Relaxed crystal structures

Rb3Ta2AsS11 (Cc), relaxed in r2SCAN+rVV10:
{"group": "Cc", "cell": {"a": 14.484, "b": 12.787, "c": 9.612, "beta": 99.42}, "sites": [["Rb", "4a", 0, 0.0656, 0], ["Rb", "4a", 0.1179, 0.4184, 0.7577], ["Rb", "4a", 0.2478, 0.0774, 0.6696], ["Ta", "4a", 0.1995, 0.2306, 0.2776], ["Ta", "4a", 0.3851, 0.2929, 0.0917], ["As", "4a", 0.4652, 0.1566, 0.8303], ["S", "4a", 0.0319, 0.1672, 0.6815], ["S", "4a", 0.0958, 0.3051, 0.0746], ["S", "4a", 0.1174, 0.3427, 0.4295], ["S", "4a", 0.1325, 0.0828, 0.3309], ["S", "4a", 0.2019, 0.2087, 0.0223], ["S", "4a", 0.2986, 0.4568, 0.0367], ["S", "4a", 0.3053, 0.4059, 0.2421], ["S", "4a", 0.3317, 0.251, 0.4733], ["S", "4a", 0.3657, 0.1675, 0.303], ["S", "4a", 0.3996, 0.315, 0.8388], ["S", "4a", 0.4011, 0.1032, 0.0205]]}

K3Ta2AsS11 (Cc), relaxed in r2SCAN+rVV10:
{"group": "Cc", "cell": {"a": 14.306, "b": 12.402, "c": 9.491, "beta": 100.34}, "sites": [["K", "4a", 0, 0.0664, 0], ["K", "4a", 0.1225, 0.4158, 0.7575], ["K", "4a", 0.2447, 0.0744, 0.6644], ["Ta", "4a", 0.1995, 0.2299, 0.279], ["Ta", "4a", 0.3873, 0.2908, 0.0942], ["As", "4a", 0.4624, 0.1485, 0.8284], ["S", "4a", 0.0373, 0.1685, 0.6837], ["S", "4a", 0.0947, 0.3067, 0.07], ["S", "4a", 0.1179, 0.3496, 0.4288], ["S", "4a", 0.1303, 0.0783, 0.3325], ["S", "4a", 0.2015, 0.2055, 0.0212], ["S", "4a", 0.3014, 0.4606, 0.0372], ["S", "4a", 0.3082, 0.4086, 0.2454], ["S", "4a", 0.3345, 0.248, 0.4803], ["S", "4a", 0.3672, 0.1621, 0.3073], ["S", "4a", 0.3973, 0.3124, 0.837], ["S", "4a", 0.4023, 0.0949, 0.0244]]}

K3Nb2AsSe11 (Cc), relaxed in r2SCAN+rVV10:
{"group": "Cc", "cell": {"a": 14.925, "b": 12.868, "c": 9.951, "beta": 100.68}, "sites": [["K", "4a", 0, 0.0688, 0], ["K", "4a", 0.1173, 0.4187, 0.7528], ["K", "4a", 0.2455, 0.075, 0.6637], ["Nb", "4a", 0.1997, 0.2267, 0.2715], ["Nb", "4a", 0.3851, 0.2927, 0.0867], ["As", "4a", 0.4618, 0.1497, 0.8165], ["Se", "4a", 0.0392, 0.1703, 0.6715], ["Se", "4a", 0.0883, 0.3115, 0.0707], ["Se", "4a", 0.1183, 0.3497, 0.4261], ["Se", "4a", 0.1271, 0.0752, 0.3305], ["Se", "4a", 0.2033, 0.2015, 0.0111], ["Se", "4a", 0.2995, 0.4657, 0.0251], ["Se", "4a", 0.3089, 0.4067, 0.2503], ["Se", "4a", 0.3334, 0.2467, 0.4825], ["Se", "4a", 0.3698, 0.155, 0.2935], ["Se", "4a", 0.393, 0.3165, 0.8253], ["Se", "4a", 0.3959, 0.0916, 0.0102]]}

Na2TlAs5S9 (P1), relaxed in r2SCAN+rVV10:
{"group": "P1", "cell": {"a": 7.436, "b": 11.978, "c": 5.47, "alpha": 82.97, "beta": 70.21, "gamma": 110.12}, "sites": [["Na", "1a", 0.179, 0.538, 0.142], ["Na", "1a", 0.6044, 0.7062, 0.4114], ["Tl", "1a", 0.7072, 0.3356, 0.9413], ["As", "1a", 0.0583, 0.0089, -0.2297], ["As", "1a", 0.906, 0.1554, 0.2948], ["As", "1a", 0.3206, 0.3357, 0.6307], ["As", "1a", 0.0568, 0.7075, 0.6698], ["As", "1a", 0.413, 0.8665, 0.9684], ["S", "1a", -0.0334, -0.0132, 0.2232], ["S", "1a", 0.8597, 0.118, 0.7349], ["S", "1a", 0.3851, 0.1633, 0.6014], ["S", "1a", 0.2335, 0.314, 0.1031], ["S", "1a", 0.6485, 0.4651, 0.4673], ["S", "1a", 0.0587, 0.7392, 1.078], ["S", "1a", 0.3641, 0.8776, 0.4062], ["S", "1a", 0.1463, 0.5496, 0.6527], ["S", "1a", 0.5744, 0.7441, 0.9143]]}

K2TlAs5S9 (P1), relaxed in r2SCAN+rVV10:
{"group": "P1", "cell": {"a": 7.416, "b": 12.49, "c": 5.7, "alpha": 79.05, "beta": 72.79, "gamma": 109.24}, "sites": [["K", "1a", 0.19, 0.53, 0.142], ["K", "1a", 0.6132, 0.7152, 0.4071], ["Tl", "1a", 0.7127, 0.3393, 0.8762], ["As", "1a", 0.0444, 0.0184, 0.6992], ["As", "1a", 0.9129, 0.162, 0.188], ["As", "1a", 0.321, 0.3341, 0.5541], ["As", "1a", 0.0364, 0.7178, 0.6561], ["As", "1a", 0.3906, 0.8848, 0.9531], ["S", "1a", 0.9582, 0.997, 0.133], ["S", "1a", 0.8596, 0.129, 0.6129], ["S", "1a", 0.3718, 0.1657, 0.5307], ["S", "1a", 0.2453, 0.3059, -0.0004], ["S", "1a", 0.645, 0.4574, 0.399], ["S", "1a", 0.0544, 0.7505, 0.0368], ["S", "1a", 0.332, 0.8826, 0.3828], ["S", "1a", 0.1168, 0.5636, 0.656], ["S", "1a", 0.5773, 0.7837, 0.8913]]}

K2TlAs5S9 (P1), relaxed in r2SCAN+rVV10:
{"group": "P1", "cell": {"a": 7.317, "b": 12.649, "c": 5.626, "alpha": 78.69, "beta": 72.69, "gamma": 107.51}, "sites": [["K", "1a", 0.19, 0.53, 0.142], ["K", "1a", 0.6184, 0.3178, 0.9218], ["Tl", "1a", 0.5313, 0.6993, 0.4397], ["As", "1a", -0.0356, 0.001, 0.7437], ["As", "1a", 0.8217, 0.1404, 0.2358], ["As", "1a", 0.2179, 0.3121, 0.5941], ["As", "1a", -0.0435, 0.6961, 0.7027], ["As", "1a", 0.3037, 0.8694, 0.9939], ["S", "1a", 0.8755, 0.9785, 0.185], ["S", "1a", 0.7655, 0.1067, 0.6652], ["S", "1a", 0.2854, 0.1482, 0.5733], ["S", "1a", 0.1463, 0.2841, 1.0459], ["S", "1a", 0.5346, 0.4366, 0.4191], ["S", "1a", -0.0171, 0.7246, 0.0917], ["S", "1a", 0.25, 0.8596, 0.4328], ["S", "1a", 0.0401, 0.5447, 0.6938], ["S", "1a", 0.524, 0.785, 0.91]]}

Cs2TlAs5S9 (P1), relaxed in r2SCAN:
{"group": "P1", "cell": {"a": 8.213, "b": 13.243, "c": 5.871, "alpha": 76.28, "beta": 75.46, "gamma": 112.38}, "sites": [["Cs", "1a", 0.26, 0.535, 0.11], ["Cs", "1a", 0.7297, 0.7325, 0.3566], ["Tl", "1a", 0.8278, 0.389, 0.8224], ["As", "1a", 0.1499, 0.0579, 0.5905], ["As", "1a", 1.0821, 0.2165, 0.0285], ["As", "1a", 0.4596, 0.3589, 0.4378], ["As", "1a", 0.1649, 0.7787, 0.5617], ["As", "1a", 0.5103, 0.9298, 0.8628], ["S", "1a", 1.0553, 1.0434, 0.0035], ["S", "1a", 1.0149, 0.1745, 0.445], ["S", "1a", 0.463, 0.1882, 0.4413], ["S", "1a", 0.404, 0.3387, 0.8615], ["S", "1a", 0.7637, 0.4749, 0.27], ["S", "1a", 0.1923, 0.8144, -0.0796], ["S", "1a", 0.4486, 0.9312, 0.2756], ["S", "1a", 0.1944, 0.6189, 0.5867], ["S", "1a", 0.6452, 0.8199, 0.839]]}

KAsS2 (Cc), relaxed in r2SCAN+rVV10:
{"group": "Cc", "cell": {"a": 12.677, "b": 6.205, "c": 5.977, "beta": 107.84}, "sites": [["K", "4a", 0.235, 0.2629, 0.669], ["As", "4a", 0.0012, 0.2018, -0.007], ["S", "4a", 0.9633, 0.1489, 0.5868], ["S", "4a", 0.1784, 0.234, 0.1311]]}

K2Pb2As4S9 (P1), relaxed in r2SCAN+rVV10:
{"group": "P1", "cell": {"a": 6.342, "b": 13.079, "c": 5.907, "alpha": 70.8, "beta": 79.78, "gamma": 86.53}, "sites": [["K", "1a", 0.352, 0.341, 0.662], ["K", "1a", 0.2238, 0.5774, 0.1608], ["Pb", "1a", 0.3891, 0.1083, 0.2487], ["Pb", "1a", 0.0148, 0.8195, 0.5504], ["As", "1a", -0.034, 0.0679, -0.1325], ["As", "1a", 0.8782, 0.2941, 0.3213], ["As", "1a", 0.7949, 0.5141, 0.8221], ["As", "1a", 0.5973, 0.7179, 0.3269], ["S", "1a", 0.9634, 0.057, 0.2594], ["S", "1a", 0.8531, 0.2552, 0.7378], ["S", "1a", 0.3158, 0.0769, 0.7375], ["S", "1a", 0.2261, 0.3233, 0.1951], ["S", "1a", 0.7563, 0.4738, 0.2515], ["S", "1a", 0.6096, 0.6736, 0.7513], ["S", "1a", 0.1205, 0.5783, 0.6831], ["S", "1a", -0.0777, 0.7816, 0.1501], ["S", "1a", 0.4199, 0.8696, 0.3]]}

K2BaAs4S10 (P1), relaxed in r2SCAN+rVV10:
{"group": "P1", "cell": {"a": 8.17, "b": 12.425, "c": 5.804, "alpha": 74.66, "beta": 67.56, "gamma": 106.88}, "sites": [["K", "1a", 0.207, 0.832, 0.489], ["K", "1a", 0.5701, 0.8567, 0.7971], ["Ba", "1a", 0.4964, 0.3404, 0.3692], ["As", "1a", 0.073, -0.007, -0.1154], ["As", "1a", 1.034, 0.1898, 0.2718], ["As", "1a", 1.0945, 0.4725, 0.8333], ["As", "1a", 0.8615, 0.5767, 0.3844], ["S", "1a", -0.0024, -0.0121, 0.3038], ["S", "1a", 1.0162, 0.161, 0.6998], ["S", "1a", 0.4036, 0.0715, 0.7484], ["S", "1a", 0.5408, 0.0892, 0.3508], ["S", "1a", 0.3392, 0.3161, -0.027], ["S", "1a", 0.9569, 0.4235, 0.2938], ["S", "1a", 0.8764, 0.5506, 0.7872], ["S", "1a", 0.3937, 0.6394, 0.6165], ["S", "1a", 0.4902, 0.6142, 0.2583], ["S", "1a", 0.114, 0.7495, 0.0884]]}

K2TlAs5S9 (P1), relaxed in r2SCAN+rVV10:
{"group": "P1", "cell": {"a": 7.049, "b": 12.216, "c": 5.847, "alpha": 80.07, "beta": 67.48, "gamma": 93.39}, "sites": [["K", "1a", 0.471, 0.108, 0.228], ["K", "1a", 0.3944, 0.362, 0.6403], ["Tl", "1a", 0.5933, 0.87, 0.7754], ["As", "1a", 0.0498, 0.0429, -0.0504], ["As", "1a", 0.9501, 0.2382, 0.4229], ["As", "1a", 0.8948, 0.4868, 0.637], ["As", "1a", 0.7659, 0.6539, 0.1338], ["As", "1a", 0.1337, 0.7666, 0.5514], ["S", "1a", 0.9618, 0.0503, 0.3738], ["S", "1a", 0.9263, 0.2081, 0.8433], ["S", "1a", 0.3849, 0.0873, 0.7749], ["S", "1a", 0.2579, 0.3259, 0.2148], ["S", "1a", 0.7921, 0.4743, 0.0628], ["S", "1a", 0.6829, 0.6124, 0.5587], ["S", "1a", 0.2038, 0.5908, 0.4645], ["S", "1a", 0.1028, 0.7325, -0.0301], ["S", "1a", 0.4516, 0.8463, 0.3651]]}

Na2TlAs5S9 (P1), relaxed in r2SCAN+rVV10:
{"group": "P1", "cell": {"a": 7.263, "b": 12.324, "c": 5.607, "alpha": 77.1, "beta": 59.64, "gamma": 90.79}, "sites": [["Na", "1a", 0.45, 0.108, 0.238], ["Na", "1a", 0.346, 0.3384, 0.6865], ["Tl", "1a", 0.5921, 0.8664, 0.7475], ["As", "1a", 0.0644, 0.0442, 1.0407], ["As", "1a", 0.9654, 0.2376, 0.5046], ["As", "1a", 0.8633, 0.4786, 0.7641], ["As", "1a", 0.7083, 0.6408, 0.283], ["As", "1a", 0.0993, 0.7647, 0.5928], ["S", "1a", 0.9903, 0.05, 0.494], ["S", "1a", 0.9056, 0.2022, 0.9717], ["S", "1a", 0.4107, 0.1041, 0.764], ["S", "1a", 0.2938, 0.3234, 0.2284], ["S", "1a", 0.7704, 0.4621, 0.2267], ["S", "1a", 0.6262, 0.5983, 0.7428], ["S", "1a", 0.1847, 0.5878, 0.5183], ["S", "1a", 0.0454, 0.7395, 1.0457], ["S", "1a", 0.4228, 0.8582, 0.353]]}
